Relaxed structures from a DFT study of an O vacancy near the interface of SiO2 on 4H-SiC(1-100)

They can include metastable forms and reference structures, such as a clean host or a free molecule. Learned potentials proposed many of the starting structures, and made any amorphous part.

A periodic cell (C80H4O68Si112, charge +1, net moment 1 μB), relaxed in r2SCAN:
264
Lattice="12.3112 0 0 0 10.0772 0 -0.1149 0.7693 25.09" pbc="T T T"
Si 7.622 5.17 0.207
Si 4.53 5.278 0.176
C 7.748 7.077 0.204
C 1.49 7.188 0.226
C 4.6 7.194 0.158
H 3.039 10.039 0.17
Si 10.749 5.156 0.332
Si 1.484 5.295 0.306
C 10.734 7.054 0.329
Si 6.098 2.694 1.138
Si 3.03 2.785 1.13
C 6.074 4.58 1.057
C 9.159 4.553 1.124
Si 3.053 7.769 1.133
Si 6.156 7.779 1.062
Si 9.189 2.706 1.224
Si 12.296 2.659 1.153
C 12.299 4.548 1.159
C 3.036 4.68 1.18
Si 9.213 7.771 1.186
Si 12.278 7.77 1.164
C 3.045 9.637 1.193
C 12.236 9.647 1.181
C 6.169 9.661 1.156
C 9.196 9.664 1.17
Si 1.501 0.203 2.039
Si 4.594 0.21 2.024
C 1.527 2.096 2.028
C 4.555 2.107 2.006
Si 7.668 0.198 2.089
Si 10.727 0.196 2.094
C 7.638 2.094 2.064
C 10.746 2.09 2.067
Si 6.112 5.223 2.882
Si 9.187 5.221 2.916
Si 12.285 5.21 2.942
Si 3.048 5.257 2.948
C 3.055 7.145 2.916
C 6.15 7.123 2.854
C 9.211 7.118 2.934
C 12.284 7.111 2.925
Si 1.515 2.715 3.818
Si 4.575 2.717 3.802
Si 7.656 2.714 3.83
Si 10.746 2.712 3.835
C 1.513 4.605 3.836
C 4.588 4.607 3.806
C 7.65 4.602 3.799
C 10.733 4.6 3.813
Si 7.668 7.744 3.81
Si 10.751 7.741 3.831
Si 1.514 7.755 3.82
Si 4.605 7.76 3.786
C 1.502 9.643 3.817
C 4.599 9.648 3.803
C 7.673 9.632 3.843
C 10.74 9.63 3.848
Si 3.051 0.192 4.699
Si 6.129 0.194 4.71
Si 9.208 0.19 4.735
Si 12.284 0.193 4.723
C 3.047 2.088 4.699
C 6.118 2.088 4.692
C 9.205 2.087 4.716
C 12.285 2.09 4.71
Si 1.51 5.234 5.616
Si 4.594 5.234 5.586
Si 7.665 5.233 5.588
Si 10.742 5.233 5.597
C 1.515 7.129 5.603
C 4.604 7.131 5.572
C 7.675 7.126 5.587
C 10.751 7.124 5.604
Si -0.03 2.715 6.487
Si 3.047 2.712 6.475
Si 6.13 2.711 6.464
Si 9.214 2.713 6.495
C 3.057 4.603 6.495
C 6.127 4.599 6.467
C 9.21 4.603 6.483
C 12.274 4.604 6.498
Si 3.064 7.75 6.483
Si -0.026 7.75 6.502
Si 6.141 7.752 6.475
Si 9.213 7.751 6.492
C -0.026 9.638 6.497
C 3.053 9.638 6.479
C 6.138 9.639 6.482
C 9.218 9.639 6.505
C 4.594 2.085 7.331
C 1.502 2.087 7.361
C 7.67 2.087 7.359
C 10.755 2.095 7.4
Si 1.512 10.27 7.377
Si 4.596 10.267 7.357
Si 7.678 10.27 7.377
Si 10.756 10.274 7.399
Si 6.131 5.231 8.238
C 6.155 7.124 8.248
Si 3.062 5.23 8.284
Si 9.216 5.235 8.267
Si 12.27 5.233 8.284
C -0.03 7.126 8.289
C 3.071 7.125 8.272
C 9.219 7.128 8.272
Si 1.496 2.705 9.133
Si 4.602 2.711 9.086
Si 7.672 2.714 9.13
C 7.664 4.602 9.105
Si 4.634 7.739 9.148
C 4.608 9.623 9.127
Si 10.759 2.72 9.192
C 1.498 4.595 9.154
C 4.617 4.601 9.172
C 10.736 4.612 9.215
Si 1.523 7.75 9.155
Si 7.685 7.755 9.161
Si 10.739 7.756 9.188
C 1.511 9.637 9.158
C 7.69 9.64 9.153
C 10.765 9.645 9.181
C 3.061 2.054 9.92
C 6.119 2.077 9.969
C 9.205 2.086 10.032
Si 3.071 10.234 10.009
Si 6.139 10.269 10.005
C -0.006 2.105 10.116
Si -0.013 10.278 10.087
Si 9.227 10.28 10.056
Si 1.497 5.242 10.921
Si 7.66 5.241 10.853
C 1.531 7.132 10.935
C 4.681 7.121 10.94
Si 4.661 5.227 10.987
Si 10.731 5.265 11.023
C 7.694 7.139 10.954
C 10.724 7.158 11.002
Si 3.049 2.707 11.617
Si 6.079 2.683 11.722
Si 9.222 2.691 11.804
C 3.047 4.593 11.753
C 9.136 4.568 11.783
Si 3.123 7.703 11.778
Si -0.015 7.77 11.814
C 3.089 9.575 11.794
C 6.153 9.68 11.778
Si -0.003 2.761 11.934
C 6.219 4.557 11.87
C -0.032 4.656 11.933
Si 6.19 7.807 11.854
Si 9.191 7.821 11.89
C -0.004 9.633 11.889
C 9.235 9.699 11.854
C 4.528 2.095 12.6
C 7.616 2.124 12.643
C 1.625 2.06 12.655
C 10.748 2.091 12.73
Si 1.587 10.236 12.68
Si 4.603 10.282 12.659
Si 7.662 10.337 12.687
Si 10.78 10.295 12.798
O 8.714 4.956 13.157
O 3.291 6.929 13.234
O -0.057 7.114 13.321
Si 7.172 4.455 13.529
Si 3.003 5.337 13.458
O 6.411 7.51 13.496
O 9 7.575 13.535
Si 0.098 5.515 13.613
H 10.679 2.485 13.754
O 7.325 2.844 13.899
O 2.135 2.525 13.962
Si 3.78 2.776 14.133
H 4.633 9.823 14.064
O 1.575 5.253 14.207
O 7.632 9.738 14.214
O 1.759 9.752 14.219
O 4.017 4.406 14.343
Si 7.688 8.111 14.36
O 10.858 9.814 14.378
O 11.393 5.098 14.803
O 6.686 5.126 14.889
O 4.227 2.071 15.497
Si 1.841 9.014 15.641
O 2.895 7.777 15.703
O 0.332 8.499 15.95
Si 11.277 9.368 15.875
O 7.721 7.866 15.984
Si 11.364 4.645 16.346
O 11.075 3.048 16.401
Si 6.134 5.151 16.398
O 5.126 6.415 16.491
O 10.104 8.559 16.625
O 2.341 10.105 16.749
O 11.554 0.56 16.829
Si 4.035 7.534 16.833
Si 4.223 2.822 16.926
O 5.506 3.78 16.984
O 2.962 3.817 17.1
O 0.465 4.898 17.138
O 10.141 5.365 17.107
O 4.684 9.021 17.16
O 7.435 5.276 17.31
Si 8.662 8.277 17.263
Si 11.711 2.002 17.452
Si 3.623 10.145 17.747
O 0.926 2.405 17.797
Si 1.548 3.908 17.85
O 4.223 1.562 17.96
Si 8.829 5.477 18.033
O 8.149 9.621 18.127
O 3.228 7.102 18.181
O 8.773 7.092 18.391
O 10.952 2.105 18.886
O 8.894 4.316 19.186
O 3.178 9.578 19.208
O 1.84 4.349 19.378
Si 3.293 7.987 19.535
Si 7.964 10.18 19.635
O 7.956 1.723 19.901
O 4.766 7.711 20.144
Si 8.599 3.255 20.387
O 2.037 7.558 20.433
O 11.637 8.05 20.361
Si 11.281 2.156 20.47
O 6.945 9.256 20.48
Si 10.67 9.274 20.759
O 0.252 2.992 20.942
Si 1.236 4.288 20.871
O 11.444 10.662 20.913
O 9.961 2.805 21.13
O 0.377 5.662 21.097
Si 0.605 7.263 21.093
Si 6.032 7.978 21.09
O 6.891 6.614 21.231
O 7.789 4.145 21.485
O 9.544 8.976 21.852
O 2.446 4.101 21.953
Si 7.778 5.628 22.186
O 9.208 6.437 22.314
O 5.448 8.288 22.54
O 0.602 7.899 22.56
Si 9.308 7.891 23.055
O 2.924 8.968 23.099
Si 2.753 4.497 23.499
Si 1.398 8.793 23.641
Si 4.455 8.924 23.629
O 7.308 5.467 23.728
O 0.738 10.3 23.651
O 4.981 10.479 23.717
O 7.649 0.906 23.847
O 4.103 5.412 23.75
O 10.487 0.879 23.864
O 1.47 5.426 23.89
O 7.94 8.235 23.878
H 10.686 5.505 24.01
O 10.603 8.157 23.986
Si 11.976 1.046 24.558
Si 6.171 1.117 24.553
Si 9.069 1.22 24.599
O 2.86 3.254 24.572
O 5.957 2.727 24.743
O -0.096 2.664 24.755
O 9.082 2.841 24.806

A periodic cell (C80H4O68Si112, charge +1, net moment 1 μB), relaxed in r2SCAN:
264
Lattice="12.3112 0 0 0 10.0772 0 -0.1149 0.7693 25.09" pbc="T T T"
C 7.767 7.094 0.149
C 4.582 7.196 0.132
Si 7.631 5.182 0.182
Si 4.529 5.279 0.166
C 1.45 7.202 0.175
H 3.027 10.062 0.166
Si 10.743 5.156 0.348
Si 1.476 5.299 0.288
C 10.737 7.052 0.35
C 6.077 4.591 1.04
Si 6.154 7.787 1.023
Si 6.087 2.7 1.122
Si 3.016 2.794 1.134
C 9.152 4.558 1.127
Si 3.042 7.778 1.108
C 6.152 9.666 1.141
Si 9.177 2.712 1.222
Si 12.284 2.677 1.172
C 12.301 4.559 1.162
C 3.025 4.692 1.169
Si 9.206 7.78 1.171
Si 12.261 7.78 1.179
C 3.029 9.645 1.183
C 9.184 9.672 1.167
C 12.221 9.66 1.188
Si 1.491 0.212 2.045
Si 4.583 0.216 2.017
C 1.516 2.103 2.033
C 4.544 2.116 1.999
Si 7.652 0.203 2.08
Si 10.709 0.206 2.101
C 7.623 2.099 2.055
C 10.733 2.1 2.073
C 6.147 7.129 2.825
Si 6.109 5.228 2.869
Si 9.179 5.227 2.915
Si 12.283 5.218 2.947
Si 3.04 5.263 2.941
C 9.204 7.125 2.922
C 12.284 7.119 2.929
C 3.04 7.152 2.894
Si 1.507 2.719 3.824
Si 4.567 2.722 3.799
Si 7.645 2.717 3.825
Si 10.735 2.718 3.84
C 1.509 4.61 3.836
C 4.582 4.614 3.795
C 7.642 4.606 3.794
C 10.727 4.606 3.811
Si 7.66 7.748 3.799
Si 10.741 7.747 3.831
Si 1.509 7.762 3.822
Si 4.599 7.765 3.768
C 1.495 9.649 3.817
C 7.662 9.636 3.835
C 10.729 9.634 3.85
C 4.589 9.652 3.794
Si 3.045 0.196 4.7
Si 6.119 0.197 4.707
Si 9.195 0.193 4.735
Si 12.275 0.197 4.726
C 3.041 2.092 4.699
C 6.108 2.092 4.688
C 9.193 2.091 4.715
C 12.275 2.094 4.711
Si 1.505 5.236 5.618
Si 4.587 5.236 5.581
Si 7.657 5.235 5.585
Si 10.735 5.235 5.599
C 1.51 7.131 5.602
C 4.596 7.134 5.557
C 7.666 7.128 5.577
C 10.743 7.126 5.601
Si 3.041 2.713 6.477
Si 6.122 2.712 6.464
Si 9.204 2.714 6.497
Si 12.273 2.715 6.491
C 3.052 4.605 6.493
C 6.118 4.601 6.463
C 9.202 4.604 6.481
C 12.267 4.605 6.497
Si 3.059 7.75 6.482
Si 6.132 7.753 6.47
Si 9.204 7.752 6.491
Si 12.278 7.751 6.503
C 3.046 9.639 6.478
C 6.129 9.64 6.477
C 9.208 9.64 6.503
C 12.277 9.639 6.497
C 4.587 2.085 7.331
C 1.495 2.086 7.361
C 7.66 2.087 7.359
C 10.746 2.095 7.399
Si 1.505 10.268 7.379
Si 4.589 10.266 7.36
Si 7.668 10.27 7.378
Si 10.747 10.273 7.401
Si 6.123 5.23 8.239
C 6.147 7.122 8.243
Si 3.057 5.228 8.287
Si 9.208 5.233 8.269
Si 12.263 5.231 8.287
C -0.037 7.124 8.288
C 3.066 7.123 8.27
C 9.21 7.127 8.269
Si 1.488 2.701 9.136
Si 4.595 2.708 9.09
Si 7.664 2.711 9.133
C 7.656 4.6 9.105
C 4.6 9.62 9.127
Si 10.751 2.716 9.194
C 1.492 4.591 9.153
C 4.611 4.598 9.173
C 10.729 4.608 9.214
Si 1.516 7.746 9.158
Si 4.628 7.736 9.151
Si 7.676 7.752 9.163
Si 10.731 7.752 9.191
C 1.504 9.632 9.158
C 7.68 9.637 9.152
C 10.757 9.64 9.181
C 3.054 2.05 9.922
C 6.111 2.073 9.972
C 9.197 2.081 10.031
Si 3.063 10.229 10.015
Si 6.131 10.265 10.009
C -0.014 2.098 10.116
Si -0.02 10.271 10.092
Si 9.217 10.274 10.057
Si 1.49 5.234 10.925
Si 7.652 5.236 10.858
C 1.523 7.125 10.938
C 4.676 7.116 10.942
Si 4.655 5.223 10.992
Si 10.724 5.257 11.026
C 7.686 7.134 10.956
C 10.715 7.151 11.002
Si 3.041 2.699 11.622
Si 6.072 2.679 11.728
Si 9.216 2.683 11.807
C 3.041 4.586 11.754
C 9.129 4.56 11.785
Si 3.117 7.696 11.78
Si -0.025 7.757 11.821
C 3.08 9.568 11.799
C 6.145 9.674 11.781
C 9.224 9.692 11.848
Si -0.011 2.749 11.938
C -0.039 4.644 11.933
C 6.213 4.553 11.877
Si 6.186 7.801 11.867
Si 9.181 7.815 11.897
C -0.01 9.622 11.891
C 4.52 2.088 12.603
C 7.609 2.117 12.643
C 1.618 2.049 12.66
C 10.74 2.078 12.732
Si 1.579 10.222 12.696
Si 4.596 10.275 12.663
Si 7.656 10.33 12.691
Si 10.768 10.279 12.797
O 8.711 4.949 13.158
O 3.289 6.923 13.235
O 12.236 7.089 13.323
Si 7.171 4.45 13.542
Si 3 5.331 13.46
O 6.411 7.509 13.508
O 8.991 7.57 13.539
Si 0.09 5.491 13.621
H 10.671 2.472 13.756
O 7.321 2.836 13.899
O 2.128 2.522 13.963
Si 3.773 2.77 14.136
H 4.626 9.815 14.068
O 1.573 5.246 14.208
O 1.755 9.731 14.235
O 7.627 9.738 14.215
O 4.016 4.399 14.34
Si 7.689 8.111 14.387
O 10.831 9.766 14.358
O 11.402 5.03 14.808
O 6.7 5.112 14.911
O 4.209 2.061 15.501
O 2.87 7.738 15.714
Si 1.81 8.975 15.655
O 0.299 8.447 15.931
Si 11.264 9.356 15.866
O 7.731 7.881 16.006
Si 11.348 4.649 16.376
Si 6.148 5.132 16.425
O 11.028 3.066 16.528
O 5.13 6.397 16.495
O 11.657 0.595 16.7
O 10.082 8.633 16.671
Si 4.03 7.508 16.826
O 2.299 10.048 16.788
Si 4.204 2.817 16.93
O 5.497 3.759 16.988
O 2.958 3.839 17.092
O 0.46 4.917 17.15
O 10.132 5.428 17.077
O 4.66 9.005 17.147
Si 8.638 8.334 17.324
O 7.436 5.237 17.354
Si 11.733 1.965 17.474
O 0.936 2.425 17.815
Si 1.548 3.926 17.846
Si 3.601 10.12 17.759
O 4.148 1.557 17.962
Si 8.843 5.499 18.049
O 3.244 7.074 18.195
O 8.133 9.64 18.189
O 8.754 7.102 18.403
O 11.026 1.871 18.929
O 8.996 4.34 19.199
O 3.21 9.529 19.238
O 1.851 4.376 19.378
Si 7.251 10.421 19.359
Si 3.452 7.948 19.537
O 7.887 1.826 19.857
O 4.953 7.689 20.031
O 11.969 8.052 20.121
Si 8.627 3.23 20.357
Si 11.329 2.052 20.503
O 2.336 7.446 20.606
O 7.008 9.301 20.585
O 0.243 3.015 20.927
Si 1.273 4.253 20.874
Si 0.805 7.222 20.947
O 9.978 2.687 21.103
Si 6.131 8.006 21.085
O 11.719 10.633 21.056
O 0.486 5.677 21.175
O 6.979 6.639 21.268
Si 11.453 9.09 21.282
O 7.876 4.149 21.488
O 9.959 8.831 21.787
O 2.472 4.051 21.961
Si 7.85 5.618 22.183
O 9.291 6.401 22.343
O 0.444 8.291 22.289
O 5.383 8.234 22.495
Si 9.427 7.878 23.014
O 2.879 8.957 23.072
Si 2.76 4.492 23.495
Si 1.371 8.892 23.643
Si 4.437 8.904 23.591
O 4.112 5.396 23.748
O 7.343 5.454 23.719
O 0.746 10.392 23.676
O 4.965 10.457 23.693
O 7.63 0.908 23.847
O 8.044 8.259 23.821
O 10.477 0.876 23.871
O 1.487 5.464 23.856
H 10.693 5.504 24.03
O 10.694 8.133 24.012
Si 6.147 1.116 24.535
Si 11.946 1.092 24.588
Si 9.048 1.224 24.594
O 2.829 3.258 24.578
O 5.926 2.725 24.73
O 12.184 2.701 24.767
O 9.076 2.844 24.805

A periodic cell (C80H4O68Si112), relaxed in r2SCAN:
264
Lattice="12.3112 0 0 0 10.0772 0 -0.1149 0.7693 25.09" pbc="T T T"
Si 7.619 5.148 0.203
Si 4.526 5.266 0.175
C 7.75 7.052 0.226
C 1.484 7.171 0.223
C 4.601 7.179 0.157
H 3.035 10.019 0.175
Si 10.746 5.13 0.35
Si 1.475 5.282 0.313
C 10.735 7.022 0.367
Si 6.094 2.677 1.142
Si 3.025 2.772 1.12
C 9.153 4.527 1.136
C 6.07 4.561 1.062
Si 3.05 7.751 1.124
Si 6.156 7.758 1.064
Si 12.295 2.638 1.159
Si 9.185 2.683 1.23
C 12.298 4.524 1.175
C 3.032 4.665 1.185
Si 9.21 7.744 1.204
Si 12.278 7.748 1.175
C 3.042 9.618 1.199
C 6.166 9.642 1.164
C 9.192 9.64 1.181
C 12.235 9.626 1.19
Si 1.499 0.183 2.042
Si 4.591 0.191 2.025
C 1.528 2.076 2.032
C 4.549 2.089 2.007
Si 7.664 0.177 2.092
Si 10.724 0.173 2.096
C 7.633 2.073 2.072
C 10.744 2.068 2.075
Si 3.046 5.239 2.949
Si 6.11 5.205 2.882
Si 9.183 5.2 2.921
Si 12.284 5.19 2.95
C 3.053 7.128 2.917
C 6.147 7.104 2.862
C 12.287 7.091 2.94
C 9.21 7.096 2.955
Si 1.515 2.696 3.818
Si 4.571 2.698 3.801
Si 7.653 2.694 3.833
Si 10.744 2.692 3.838
C 1.513 4.586 3.844
C 4.585 4.589 3.811
C 7.646 4.582 3.807
C 10.73 4.579 3.821
Si 1.515 7.736 3.824
Si 4.603 7.741 3.787
Si 7.666 7.724 3.817
Si 10.751 7.721 3.839
C 1.502 9.624 3.824
C 4.597 9.63 3.808
C 7.671 9.612 3.85
C 10.739 9.61 3.856
Si 3.05 0.174 4.702
Si 6.127 0.176 4.712
Si 9.206 0.17 4.738
Si 12.283 0.174 4.725
C 3.045 2.07 4.705
C 6.114 2.07 4.696
C 9.202 2.068 4.722
C 12.284 2.071 4.715
Si 1.509 5.216 5.619
Si 4.592 5.217 5.588
Si 7.663 5.215 5.591
Si 10.741 5.214 5.601
C 1.516 7.111 5.611
C 4.602 7.114 5.577
C 7.672 7.107 5.595
C 10.751 7.105 5.614
Si 3.046 2.695 6.477
Si 6.128 2.694 6.465
Si 9.212 2.695 6.497
Si 12.28 2.697 6.489
C 3.056 4.586 6.5
C 6.124 4.582 6.471
C 9.208 4.585 6.488
C 12.273 4.586 6.503
Si -0.026 7.732 6.507
Si 3.063 7.732 6.488
Si 6.138 7.735 6.48
Si 9.212 7.733 6.497
C -0.027 9.62 6.503
C 3.051 9.621 6.484
C 6.136 9.622 6.487
C 9.217 9.621 6.51
C 4.592 2.068 7.335
C 1.5 2.07 7.365
C 7.668 2.07 7.362
C 10.754 2.078 7.404
Si 4.595 10.25 7.361
Si 1.511 10.253 7.38
Si 7.676 10.253 7.38
Si 10.755 10.256 7.403
Si 6.129 5.215 8.241
Si 3.061 5.214 8.288
Si 9.214 5.219 8.27
Si 12.269 5.217 8.288
C -0.03 7.11 8.294
C 3.07 7.109 8.278
C 6.153 7.108 8.253
C 9.218 7.112 8.276
Si 1.494 2.689 9.136
Si 4.601 2.696 9.089
Si 7.67 2.698 9.132
C 7.663 4.586 9.107
C 4.607 9.607 9.13
Si 10.758 2.704 9.195
C 1.497 4.579 9.157
C 4.616 4.585 9.176
C 10.735 4.596 9.218
Si 1.522 7.734 9.16
Si 4.632 7.723 9.153
Si 7.684 7.739 9.164
Si 10.739 7.74 9.192
C 1.51 9.621 9.162
C 7.69 9.624 9.157
C 10.764 9.629 9.185
C 3.06 2.039 9.923
C 6.117 2.061 9.972
C 9.204 2.071 10.034
Si 3.071 10.219 10.013
Si 6.138 10.254 10.008
C -0.007 2.089 10.118
Si -0.014 10.262 10.093
Si 9.227 10.264 10.062
Si 1.495 5.227 10.924
Si 7.658 5.226 10.856
C 1.53 7.118 10.94
C 4.68 7.106 10.944
Si 4.659 5.213 10.991
Si 10.729 5.25 11.026
C 7.694 7.125 10.954
C 10.723 7.143 11.003
Si 3.048 2.694 11.62
Si 6.078 2.668 11.725
Si 9.221 2.677 11.807
C 3.045 4.581 11.754
C 9.133 4.553 11.785
Si 3.122 7.69 11.782
Si -0.017 7.756 11.819
C 3.089 9.561 11.795
C 6.153 9.667 11.779
Si -0.004 2.747 11.937
C 6.218 4.542 11.869
C -0.033 4.642 11.932
Si 6.191 7.793 11.857
Si 9.191 7.808 11.893
C -0.003 9.619 11.894
C 9.237 9.686 11.857
C 4.526 2.082 12.601
C 7.615 2.109 12.645
C 1.624 2.046 12.657
C 10.747 2.079 12.731
Si 1.588 10.22 12.688
Si 4.603 10.268 12.662
Si 7.663 10.321 12.693
Si 10.783 10.283 12.811
O 8.709 4.942 13.156
O 3.288 6.918 13.238
O 12.248 7.096 13.323
Si 7.167 4.444 13.534
Si 2.999 5.327 13.462
O 6.413 7.495 13.492
O 9 7.558 13.531
Si 0.091 5.496 13.617
H 10.68 2.472 13.755
O 7.321 2.831 13.898
O 2.134 2.516 13.96
Si 3.779 2.766 14.137
H 4.635 9.81 14.066
O 1.57 5.24 14.205
O 1.776 9.733 14.22
O 7.633 9.718 14.212
O 4.015 4.396 14.337
Si 7.69 8.089 14.37
O 10.874 9.82 14.389
O 11.38 5.064 14.788
O 6.667 5.121 14.879
O 4.229 2.067 15.498
O 2.895 7.767 15.727
Si 1.85 9.011 15.657
Si 11.27 9.354 15.896
O 7.718 7.83 15.975
O 0.338 8.504 15.952
Si 11.351 4.607 16.338
O 11.086 3.007 16.377
Si 6.134 5.157 16.401
O 5.126 6.421 16.491
O 10.099 8.499 16.577
O 2.353 10.113 16.746
O 11.522 0.531 16.875
Si 4.219 2.829 16.928
Si 4.045 7.542 16.859
O 5.497 3.787 16.972
O 2.954 3.822 17.087
O 0.456 4.878 17.11
O 10.127 5.318 17.092
O 4.69 9.034 17.15
O 7.441 5.262 17.292
Si 8.658 8.268 17.266
Si 11.707 1.988 17.471
O 0.936 2.388 17.77
Si 1.538 3.898 17.84
Si 3.636 10.156 17.752
O 4.219 1.578 17.96
Si 8.828 5.45 18.041
O 8.152 9.596 18.082
O 3.261 7.119 18.217
O 8.783 7.063 18.377
O 10.975 2.162 18.9
O 8.874 4.296 19.185
O 3.19 9.607 19.209
O 1.816 4.365 19.358
Si 3.28 8.021 19.57
Si 8.259 10.071 19.671
O 8.05 1.678 19.907
O 4.739 7.758 20.217
O 11.512 8.133 20.346
Si 8.603 3.205 20.385
O 1.947 7.644 20.378
Si 11.281 2.164 20.501
O 7.055 9.198 20.452
Si 10.433 9.376 20.65
Si 1.194 4.345 20.851
O 11.389 10.682 20.931
O 0.257 3.021 20.955
O 0.336 5.725 21.035
Si 0.49 7.354 21.027
Si 6.088 8.013 21.078
O 9.991 2.879 21.153
O 6.867 6.591 21.244
O 7.785 4.125 21.481
O 2.42 4.164 21.931
O 9.569 8.999 21.969
Si 7.775 5.607 22.176
O 9.2 6.423 22.341
O 0.58 7.9 22.538
O 5.513 8.329 22.552
Si 9.332 7.881 23.077
O 2.929 8.925 23.095
Si 2.732 4.506 23.483
Si 1.388 8.769 23.616
Si 4.466 8.909 23.613
O 7.302 5.445 23.732
O 0.764 10.291 23.672
O 4.947 10.48 23.746
O 4.086 5.412 23.752
O 7.638 0.885 23.861
O 10.49 0.858 23.889
O 1.445 5.414 23.903
O 7.967 8.223 23.927
H 10.683 5.479 24.03
O 10.625 8.112 24.037
Si 11.981 1.024 24.56
Si 6.161 1.1 24.557
Si 9.065 1.191 24.601
O 2.85 3.256 24.559
O -0.094 2.643 24.767
O 5.952 2.711 24.751
O 9.075 2.813 24.817
